Relaxed structures from a DFT study of Cr on Ga's site at the threading screw (c-type) dislocation in GaN (P63mc)

They can include metastable forms and reference structures, such as a clean host or a free molecule. Learned potentials proposed many of the starting structures, and made any amorphous part.

The defect in the dipole's cell (CrGa335N336, net moment 3 μB), relaxed in r2SCAN:
672
Lattice="17.5781 -19.2567 2.5678 20.6375 19.2567 -2.5087 0 0 10.3674" pbc="T T T"
N 15.38 13.299 -1.403
N 16.967 10.533 -1.345
N 23.314 10.563 -1.305
N 24.895 13.33 -1.294
N 20.14 10.551 -1.247
N 18.546 13.312 -1.198
N 21.721 13.324 -1.166
N 20.114 16.084 -0.957
N 23.291 16.094 -0.996
Ga 13.751 8.697 -0.923
Ga 26.521 8.731 -0.884
Ga 15.347 11.451 -0.809
Ga 15.345 5.948 -0.662
Ga 24.922 5.988 -0.672
Ga 16.942 8.701 -0.688
Ga 23.329 8.728 -0.667
Ga 24.925 11.478 -0.733
Ga 20.136 8.717 -0.6
Ga 18.536 11.459 -0.626
Ga 21.731 11.47 -0.601
Ga 16.934 14.209 -0.586
Ga 18.542 5.962 -0.511
Ga 21.733 5.978 -0.511
Ga 20.126 14.213 -0.468
Ga 23.321 14.222 -0.514
N 4.247 3.24 -0.254
Ga 16.955 3.212 -0.328
Ga 20.145 3.224 -0.277
Ga 23.326 3.243 -0.339
Ga 18.513 16.956 -0.253
Ga 21.701 16.965 -0.232
Ga 12.198 0.461 0.018
Ga 15.387 0.466 -0.009
Ga 18.571 0.47 0.005
Ga 21.743 0.483 0.016
Ga 24.889 0.516 -0.005
N 32.816 3.229 0.028
N 7.494 3.229 0.055
N 9.263 0.387 0.232
Ga 2.631 2.288 0.228
Ga 5.826 2.286 0.35
Ga 23.387 -2.263 0.383
Ga 34.458 2.265 0.386
N 28.253 -3.169 0.477
Ga 13.827 -2.284 0.48
N 9.052 5.949 0.498
N 31.229 5.967 0.491
Ga 26.568 -2.238 0.616
Ga 31.247 2.284 0.672
N 29.563 3.228 0.679
N 10.62 8.702 0.691
N 29.656 8.732 0.742
Ga 24.983 -5.016 0.781
N 8.948 -3.145 0.774
N 10.739 3.212 0.804
N 7.43 -5.924 0.919
Ga 12.245 -5.023 0.908
Ga 10.635 -2.244 0.936
Ga 9.05 2.384 0.869
Ga 7.393 5.031 0.869
Ga 32.874 5.025 0.868
N 28.061 5.972 0.942
N 12.222 5.943 0.968
N 13.793 8.694 1.033
Ga 10.651 -7.77 1.143
Ga 26.57 -7.783 1.076
N 31.376 -3.167 1.125
Ga 8.986 7.778 1.145
N 26.485 8.734 1.071
N 15.393 11.436 1.144
Ga 28.154 -5 1.179
N 24.9 11.497 1.222
N 5.813 -3.163 1.312
Ga 29.707 5.034 1.336
N 15.373 5.918 1.295
N 24.903 5.956 1.283
N 16.965 8.684 1.266
N 23.314 8.721 1.287
N 18.555 11.461 1.328
Ga 29.741 -7.791 1.438
Ga 9.063 -4.984 1.362
N 13.801 3.135 1.435
N 26.496 3.175 1.353
Ga 10.583 5.022 1.387
N 18.553 5.931 1.444
N 21.731 5.947 1.444
N 20.14 8.705 1.353
N 21.726 11.48 1.353
N 16.979 14.219 1.367
N 23.309 14.253 1.441
Ga 7.478 -7.769 1.499
N 34.518 -3.171 1.5
Ga 29.734 -2.203 1.521
Ga 12.164 7.784 1.531
N 20.139 14.236 1.485
N 16.974 3.164 1.629
N 23.334 3.183 1.618
Ga 28.113 7.808 1.553
Ga 13.757 10.533 1.639
Ga 31.328 -5.036 1.668
N 7.162 -0.371 1.66
N 28.252 0.366 1.723
N 20.156 3.178 1.679
Ga 26.523 10.568 1.717
N 18.549 16.993 1.7
N 21.713 17.002 1.722
Ga 5.876 -5.03 1.782
N 1.019 -0.409 1.847
N 4.162 -0.39 1.802
N 32.855 -0.37 1.831
Ga 26.529 5.058 1.824
Ga 15.348 7.78 1.834
Ga 15.372 13.251 1.828
Ga 7.396 -2.253 1.886
N 36.059 -0.411 1.908
N 15.416 0.393 1.947
Ga 28.134 2.307 1.86
Ga 13.752 5.026 1.864
Ga 24.931 7.812 1.851
Ga 16.952 10.524 1.885
Ga 23.334 10.56 1.925
Ga 24.929 13.319 1.934
N 29.538 -0.282 2.049
N 12.252 0.288 1.974
N 18.592 0.417 1.961
N 21.779 0.425 1.973
N 24.983 0.415 1.959
Ga 18.546 7.789 1.994
Ga 21.739 7.804 2
Ga 20.141 10.545 1.983
Ga 18.545 13.283 2.031
Ga 32.899 -2.293 2.12
Ga 12.231 2.218 2.051
Ga 16.951 5.04 2.095
Ga 23.339 5.06 2.087
Ga 21.734 13.302 2.063
N 18.608 -16.023 2.248
Ga 4.247 -2.279 2.183
N 2.617 2.352 2.184
Ga 20.146 5.05 2.162
Ga 23.321 16.058 2.231
N 15.395 -16.029 2.305
N 17.019 -2.338 2.278
N 20.212 -2.326 2.262
N 23.417 -2.322 2.343
Ga 8.805 0.343 2.306
Ga 15.382 2.287 2.315
Ga 24.942 2.316 2.288
N 34.438 2.344 2.346
N 5.803 2.38 2.299
Ga 20.128 16.041 2.271
N 13.839 -2.362 2.432
Ga 18.566 2.299 2.396
Ga 21.754 2.309 2.398
N 16.999 -13.291 2.503
N 20.211 -13.285 2.508
N 18.616 -5.071 2.484
N 21.815 -5.063 2.532
N 18.608 -10.55 2.605
N 17.012 -7.814 2.63
N 20.214 -7.807 2.615
N 15.42 -5.081 2.584
N 26.651 -2.337 2.595
Ga 2.598 0.462 2.584
Ga 5.715 0.474 2.581
N 13.789 -13.289 2.66
N 23.425 -13.29 2.688
N 15.403 -10.553 2.686
N 21.816 -10.546 2.682
N 25.013 -5.049 2.737
Ga 17.008 -0.454 2.699
Ga 20.186 -0.446 2.703
Ga 23.376 -0.431 2.732
Ga 34.473 0.441 2.67
Ga 31.353 0.542 2.679
Ga 37.65 0.452 2.659
N 31.227 2.425 2.66
Ga 17.013 -16.975 2.798
N 13.813 -7.816 2.796
N 23.415 -7.8 2.753
Ga 13.847 -0.46 2.751
Ga 26.584 -0.426 2.756
N 8.964 2.27 2.825
N 7.422 5.06 2.823
N 32.847 5.074 2.824
N 25.017 -10.551 2.913
N 12.2 -10.537 2.915
N 12.233 -5.091 2.86
N 10.68 -2.422 2.896
N 26.603 -7.8 3.032
Ga 18.619 -3.202 2.977
Ga 21.806 -3.19 3.014
Ga 4.2 3.212 2.972
Ga 15.415 -14.229 3.128
Ga 18.606 -14.222 3.058
Ga 21.792 -14.221 3.144
N 10.61 -7.771 3.1
N 28.203 -5.066 3.138
Ga 15.446 -3.211 3.066
Ga 10.717 -0.535 3.104
N 9.032 7.766 3.103
Ga 17.016 -11.473 3.238
Ga 20.202 -11.466 3.238
Ga 17.029 -5.962 3.203
Ga 20.211 -5.952 3.181
Ga 25.006 -3.166 3.187
Ga 32.869 3.193 3.245
Ga 15.431 -8.721 3.343
Ga 18.615 -8.714 3.256
Ga 21.799 -8.707 3.32
Ga 23.394 -5.942 3.308
N 9.011 -4.991 3.323
Ga 7.377 3.179 3.268
N 10.628 4.97 3.349
N 29.635 5.035 3.296
Ga 13.828 -11.47 3.392
Ga 23.385 -11.468 3.399
N 29.787 -7.802 3.395
Ga 13.855 -5.974 3.384
Ga 12.303 -3.241 3.363
Ga 24.976 -8.712 3.534
N 7.434 -7.753 3.457
N 29.932 -2.494 3.462
N 12.205 7.751 3.49
N 28.069 7.798 3.509
Ga 12.24 -8.704 3.573
Ga 26.56 -5.953 3.601
N 31.419 -5.095 3.617
N 13.792 10.526 3.595
Ga 10.651 -11.465 3.689
Ga 10.656 -5.933 3.727
N 5.845 -4.98 3.74
Ga 28.195 -3.238 3.702
Ga 8.979 5.924 3.723
Ga 31.291 5.948 3.715
N 26.489 10.565 3.673
N 7.429 -2.171 3.845
N 27.974 2.26 3.816
N 13.797 4.984 3.822
N 26.465 5.043 3.779
N 15.378 7.761 3.79
N 24.898 7.803 3.805
N 16.968 10.531 3.838
N 15.382 13.295 3.78
Ga 9.064 -8.693 3.904
Ga 28.151 -8.716 3.863
Ga 29.651 3.212 3.908
N 18.555 7.777 3.947
Ga 10.573 8.698 3.918
N 20.141 10.549 3.936
N 23.314 10.562 3.879
N 24.896 13.329 3.89
Ga 29.751 -5.972 4.023
Ga 9.08 -3.165 3.979
N 12.243 2.176 3.996
Ga 10.566 3.137 3.997
N 16.969 5.01 4.049
N 23.308 5.039 4.04
N 21.727 7.794 3.953
Ga 29.704 8.721 3.969
N 18.55 13.306 3.986
N 21.723 13.323 4.018
Ga 7.478 -5.929 4.146
N 32.994 -2.279 4.064
N 4.254 -2.232 4.139
Ga 29.732 -0.72 4.123
N 20.142 5.026 4.115
N 24.88 2.284 4.239
Ga 12.155 5.93 4.195
Ga 28.109 5.974 4.17
N 20.117 16.083 4.227
N 23.292 16.093 4.188
N 15.385 2.246 4.269
Ga 13.751 8.696 4.261
Ga 26.522 8.73 4.3
Ga 31.398 -3.312 4.375
N 18.562 2.264 4.35
N 21.732 2.275 4.351
Ga 15.347 11.449 4.375
Ga 5.896 -3.175 4.537
N 2.643 0.501 4.537
N 5.848 0.535 4.513
Ga 15.345 5.948 4.522
Ga 24.924 5.987 4.512
Ga 16.942 8.7 4.496
Ga 23.33 8.727 4.517
Ga 24.926 11.477 4.451
N 31.315 0.373 4.628
N 34.497 0.481 4.62
N 37.672 0.491 4.613
Ga 26.511 3.256 4.577
Ga 20.137 8.715 4.584
Ga 18.538 11.456 4.559
Ga 21.732 11.47 4.583
Ga 16.938 14.2 4.599
Ga 34.527 -3.237 4.727
N 13.778 -0.509 4.707
N 16.98 -0.491 4.654
N 20.163 -0.482 4.657
N 23.321 -0.477 4.685
N 26.412 -0.474 4.718
Ga 13.744 3.198 4.658
Ga 18.542 5.962 4.673
Ga 21.734 5.977 4.673
Ga 20.127 14.212 4.716
Ga 23.321 14.222 4.67
N 17.002 -16.917 4.755
Ga 23.328 3.244 4.844
N 18.604 -3.227 4.933
Ga 7.505 -0.403 4.899
Ga 28.023 0.513 4.925
N 4.247 3.24 4.93
Ga 16.955 3.212 4.856
Ga 20.146 3.224 4.907
Ga 18.516 16.954 4.928
N 18.603 -14.176 5.013
N 15.396 -3.233 5.022
N 21.81 -3.222 4.971
Ga 4.256 -0.449 5.035
Ga 21.703 16.965 4.952
N 15.402 -14.183 5.083
N 21.801 -14.167 5.098
N 20.216 -5.964 5.135
N 25.023 -3.215 5.148
Ga 1.055 -0.461 5.076
Ga 32.912 -0.533 5.055
Ga 36.084 -0.476 5.134
N 10.465 -0.406 5.085
N 17.006 -11.444 5.192
N 20.209 -11.438 5.191
N 18.612 -8.704 5.209
N 17.008 -5.968 5.158
Ga 12.198 0.461 5.202
Ga 15.386 0.466 5.174
Ga 18.571 0.47 5.188
Ga 21.742 0.483 5.199
Ga 24.886 0.517 5.179
N 7.494 3.229 5.239
N 32.79 3.192 5.211
N 13.804 -11.445 5.348
N 15.406 -8.707 5.297
N 21.817 -8.704 5.275
N 13.798 -5.963 5.34
N 23.424 -5.962 5.265
N 12.169 -3.206 5.327
N 23.412 -11.449 5.353
N 9.263 0.388 5.415
Ga 2.63 2.288 5.412
Ga 15.412 -16.063 5.532
Ga 18.598 -16.052 5.476
N 12.2 -8.702 5.53
N 25.018 -8.717 5.491
Ga 17.01 -2.285 5.506
Ga 20.198 -2.279 5.489
Ga 5.826 2.286 5.533
N 10.608 -11.462 5.646
N 26.623 -5.957 5.561
Ga 23.387 -2.263 5.567
Ga 34.45 2.253 5.567
Ga 17.01 -13.305 5.732
Ga 20.193 -13.296 5.737
N 10.592 -5.934 5.686
Ga 18.613 -5.035 5.714
N 28.254 -3.171 5.663
Ga 13.827 -2.284 5.664
N 9.052 5.949 5.682
N 31.23 5.963 5.672
Ga 18.607 -10.546 5.835
N 28.199 -8.729 5.821
Ga 20.206 -7.788 5.845
Ga 15.428 -5.039 5.814
Ga 21.801 -5.029 5.761
Ga 26.569 -2.237 5.798
Ga 13.832 -13.304 5.889
Ga 23.377 -13.302 5.914
Ga 15.424 -10.549 5.916
Ga 21.794 -10.543 5.91
N 9.021 -8.698 5.861
Ga 17.02 -7.792 5.86
Ga 31.258 2.173 5.874
N 29.612 3.19 5.862
N 10.62 8.703 5.874
N 29.658 8.729 5.926
Ga 13.834 -7.791 6.027
Ga 23.393 -7.785 5.981
N 29.793 -5.957 5.981
Ga 24.983 -5.016 5.964
N 8.948 -3.145 5.958
N 10.739 3.213 5.988
Ga 32.864 5.004 6.044
Ga 24.98 -10.554 6.14
Ga 12.239 -10.545 6.142
N 7.43 -5.925 6.103
Ga 12.245 -5.023 6.092
Ga 10.635 -2.244 6.12
Ga 9.05 2.384 6.053
Ga 7.393 5.031 6.053
N 28.07 5.959 6.123
N 12.222 5.943 6.151
N 13.793 8.695 6.217
Ga 10.651 -7.77 6.327
Ga 26.57 -7.783 6.259
N 31.386 -3.174 6.308
Ga 8.986 7.778 6.329
N 26.488 8.73 6.255
N 15.392 11.44 6.329
Ga 28.154 -5.001 6.364
N 16.965 8.686 6.45
N 24.9 11.496 6.406
Ga 9.064 -4.984 6.546
N 5.813 -3.164 6.496
N 26.504 3.174 6.534
Ga 29.718 5.015 6.514
N 15.373 5.919 6.479
N 24.906 5.955 6.467
N 20.14 8.706 6.537
N 23.315 8.721 6.471
N 18.554 11.464 6.512
N 21.726 11.48 6.536
Ga 29.741 -7.792 6.622
N 13.801 3.135 6.619
Ga 10.583 5.023 6.571
N 18.554 5.932 6.628
N 21.732 5.947 6.628
N 16.975 14.227 6.554
N 23.309 14.253 6.625
Ga 7.478 -7.77 6.683
N 34.529 -3.188 6.685
Ga 29.75 -2.203 6.698
Ga 12.164 7.785 6.715
Ga 28.117 7.8 6.735
N 20.137 14.237 6.669
N 7.162 -0.371 6.844
N 16.974 3.164 6.813
N 23.337 3.183 6.801
Ga 13.757 10.535 6.823
Ga 31.329 -5.04 6.852
N 28.264 0.369 6.904
N 20.157 3.178 6.863
Ga 26.524 10.565 6.9
N 18.545 16.996 6.882
N 21.712 17.002 6.907
Ga 5.876 -5.03 6.966
N 1.022 -0.409 7.031
N 4.163 -0.39 6.986
N 32.896 -0.412 7.002
Ga 28.14 2.303 7.043
Ga 13.752 5.026 7.048
Ga 26.533 5.056 7.008
Ga 15.348 7.781 7.018
Ga 24.932 7.811 7.034
Ga 15.369 13.256 7.012
Ga 7.396 -2.253 7.07
N 36.069 -0.412 7.093
N 15.416 0.393 7.13
N 18.592 0.417 7.144
N 24.983 0.416 7.143
Ga 16.951 10.526 7.069
Ga 23.334 10.56 7.109
Ga 24.929 13.318 7.117
N 29.564 -0.249 7.233
N 12.252 0.288 7.157
N 21.779 0.425 7.157
Ga 12.231 2.218 7.235
Ga 18.545 7.789 7.177
Ga 21.739 7.804 7.184
Ga 20.14 10.547 7.167
Ga 18.541 13.288 7.215
Ga 21.733 13.303 7.247
Ga 32.913 -2.305 7.308
Ga 16.951 5.04 7.278
Ga 20.147 5.05 7.346
Ga 23.34 5.06 7.271
N 18.606 -16.024 7.432
Ga 4.248 -2.279 7.367
N 20.212 -2.326 7.445
N 2.616 2.352 7.368
Ga 23.32 16.058 7.415
N 15.389 -16.034 7.491
N 17.019 -2.338 7.461
N 23.416 -2.321 7.526
Ga 8.805 0.343 7.49
Ga 15.382 2.287 7.499
Ga 24.946 2.317 7.472
N 34.429 2.34 7.53
N 5.803 2.38 7.483
Ga 20.124 16.043 7.454
N 13.838 -2.362 7.616
Ga 18.566 2.299 7.58
Ga 21.755 2.309 7.581
N 16.997 -13.293 7.687
N 20.21 -13.285 7.692
N 18.615 -5.072 7.668
N 21.815 -5.063 7.716
N 13.783 -13.3 7.846
N 18.607 -10.551 7.789
N 17.011 -7.815 7.814
N 20.214 -7.808 7.799
N 15.42 -5.081 7.768
N 26.649 -2.336 7.777
Ga 34.473 0.431 7.848
Ga 2.599 0.462 7.768
Ga 5.716 0.474 7.764
Ga 37.653 0.452 7.844
N 23.424 -13.29 7.872
N 15.4 -10.557 7.87
N 21.815 -10.546 7.865
N 23.415 -7.8 7.936
N 25.013 -5.049 7.92
Ga 13.847 -0.46 7.935
Ga 17.008 -0.454 7.883
Ga 20.186 -0.445 7.886
Ga 23.376 -0.431 7.916
Ga 26.58 -0.426 7.939
Cr 31.365 0.529 7.865
N 31.186 2.408 7.93
Ga 17.011 -16.977 7.982
N 13.813 -7.817 7.98
N 12.233 -5.092 8.044
N 8.964 2.27 8.009
N 7.422 5.06 8.006
N 32.84 5.072 8
N 25.017 -10.551 8.096
N 12.199 -10.54 8.099
N 10.68 -2.422 8.08
Ga 18.605 -14.223 8.242
N 26.604 -7.798 8.216
Ga 15.446 -3.211 8.25
Ga 18.619 -3.202 8.161
Ga 21.806 -3.189 8.197
Ga 4.2 3.212 8.156
Ga 15.413 -14.233 8.312
Ga 21.792 -14.221 8.328
N 10.61 -7.772 8.284
N 28.203 -5.062 8.323
Ga 10.717 -0.536 8.288
N 9.032 7.766 8.287
Ga 17.015 -11.474 8.421
Ga 20.201 -11.467 8.422
Ga 18.614 -8.714 8.439
Ga 17.029 -5.963 8.387
Ga 20.211 -5.952 8.364
Ga 25.005 -3.166 8.371
Ga 32.861 3.197 8.437
Ga 15.43 -8.723 8.526
Ga 21.799 -8.707 8.504
Ga 23.394 -5.942 8.492
N 9.011 -4.992 8.507
Ga 12.303 -3.241 8.547
Ga 7.377 3.179 8.451
N 10.628 4.97 8.532
N 29.625 5.044 8.474
Ga 13.825 -11.477 8.576
Ga 23.385 -11.468 8.583
N 7.434 -7.755 8.64
N 29.787 -7.8 8.579
Ga 13.854 -5.975 8.568
N 29.925 -2.478 8.641
Ga 24.977 -8.712 8.718
N 12.205 7.751 8.673
N 28.067 7.8 8.692
Ga 12.24 -8.707 8.757
Ga 26.56 -5.951 8.785
N 31.416 -5.086 8.802
N 13.792 10.527 8.779
Ga 10.651 -11.47 8.873
Ga 10.656 -5.934 8.911
N 5.845 -4.98 8.924
Ga 28.193 -3.233 8.884
Ga 8.979 5.925 8.906
Ga 31.285 5.946 8.899
N 26.488 10.566 8.856
Ga 28.151 -8.715 9.047
N 7.429 -2.172 9.029
N 27.961 2.254 8.997
N 13.797 4.984 9.006
N 26.463 5.043 8.964
N 15.378 7.762 8.974
N 24.897 7.803 8.989
Ga 9.064 -8.696 9.088
Ga 29.631 3.222 9.099
N 18.555 7.778 9.13
N 21.727 7.794 9.137
Ga 10.573 8.698 9.101
Ga 29.751 -5.969 9.207
Ga 9.079 -3.165 9.163
N 12.243 2.176 9.18
Ga 10.566 3.137 9.181
N 16.969 5.011 9.233
N 23.307 5.039 9.224
Ga 29.702 8.721 9.152
Ga 7.478 -5.93 9.329
N 32.98 -2.255 9.265
N 4.254 -2.233 9.323
Ga 29.733 -0.684 9.269
N 20.142 5.026 9.299
N 24.877 2.283 9.423
Ga 12.155 5.93 9.378
Ga 28.105 5.978 9.354
N 15.385 2.246 9.453
N 18.561 2.264 9.534
N 21.731 2.275 9.535
Ga 31.388 -3.302 9.559
Ga 5.895 -3.176 9.721
N 2.642 0.501 9.721
N 5.847 0.535 9.697
N 16.98 -0.491 9.837
N 20.163 -0.483 9.841
N 31.296 0.518 9.783
N 34.491 0.488 9.81
N 37.669 0.491 9.798
Ga 13.744 3.198 9.841
Ga 26.507 3.255 9.763
N 17 -16.917 9.939
Ga 34.518 -3.224 9.912
N 13.778 -0.509 9.891
N 23.323 -0.477 9.869
N 26.417 -0.476 9.897
N 18.604 -3.227 10.116
Ga 7.505 -0.404 10.083
Ga 28.022 0.519 10.117
N 18.602 -14.175 10.196
N 15.396 -3.233 10.206
N 21.81 -3.222 10.154
Ga 32.878 -0.477 10.227
Ga 4.255 -0.449 10.219
N 15.4 -14.184 10.268
N 21.8 -14.166 10.281
N 17.008 -5.968 10.341
N 20.216 -5.964 10.319
N 25.023 -3.215 10.332
Ga 1.053 -0.461 10.259
Ga 36.079 -0.474 10.317
N 10.465 -0.406 10.269
N 17.005 -11.445 10.375
N 20.209 -11.438 10.375
N 18.611 -8.704 10.393
N 23.424 -5.962 10.449
N 13.802 -11.447 10.531
N 23.412 -11.449 10.537
N 15.405 -8.707 10.481
N 21.817 -8.704 10.459
N 13.798 -5.964 10.524
N 12.169 -3.206 10.511
Ga 15.407 -16.066 10.714
Ga 18.597 -16.051 10.659
N 12.2 -8.702 10.713
N 25.018 -8.717 10.675
N 26.623 -5.956 10.744
Ga 17.01 -2.285 10.69
Ga 20.199 -2.279 10.673
N 10.607 -11.463 10.831
Ga 17.008 -13.306 10.916
Ga 20.193 -13.297 10.921
N 10.592 -5.934 10.87
Ga 18.613 -5.036 10.897
Ga 21.801 -5.029 10.945
Ga 18.607 -10.546 11.019
N 9.021 -8.698 11.044
N 28.2 -8.728 11.005
Ga 17.019 -7.793 11.044
Ga 20.206 -7.788 11.029
Ga 15.428 -5.039 10.998
Ga 13.827 -13.306 11.069
Ga 23.377 -13.302 11.098
Ga 15.423 -10.55 11.099
Ga 21.794 -10.543 11.094
Ga 13.834 -7.792 11.21
Ga 23.393 -7.785 11.165
N 29.793 -5.955 11.164
Ga 24.98 -10.554 11.324
Ga 12.238 -10.545 11.326
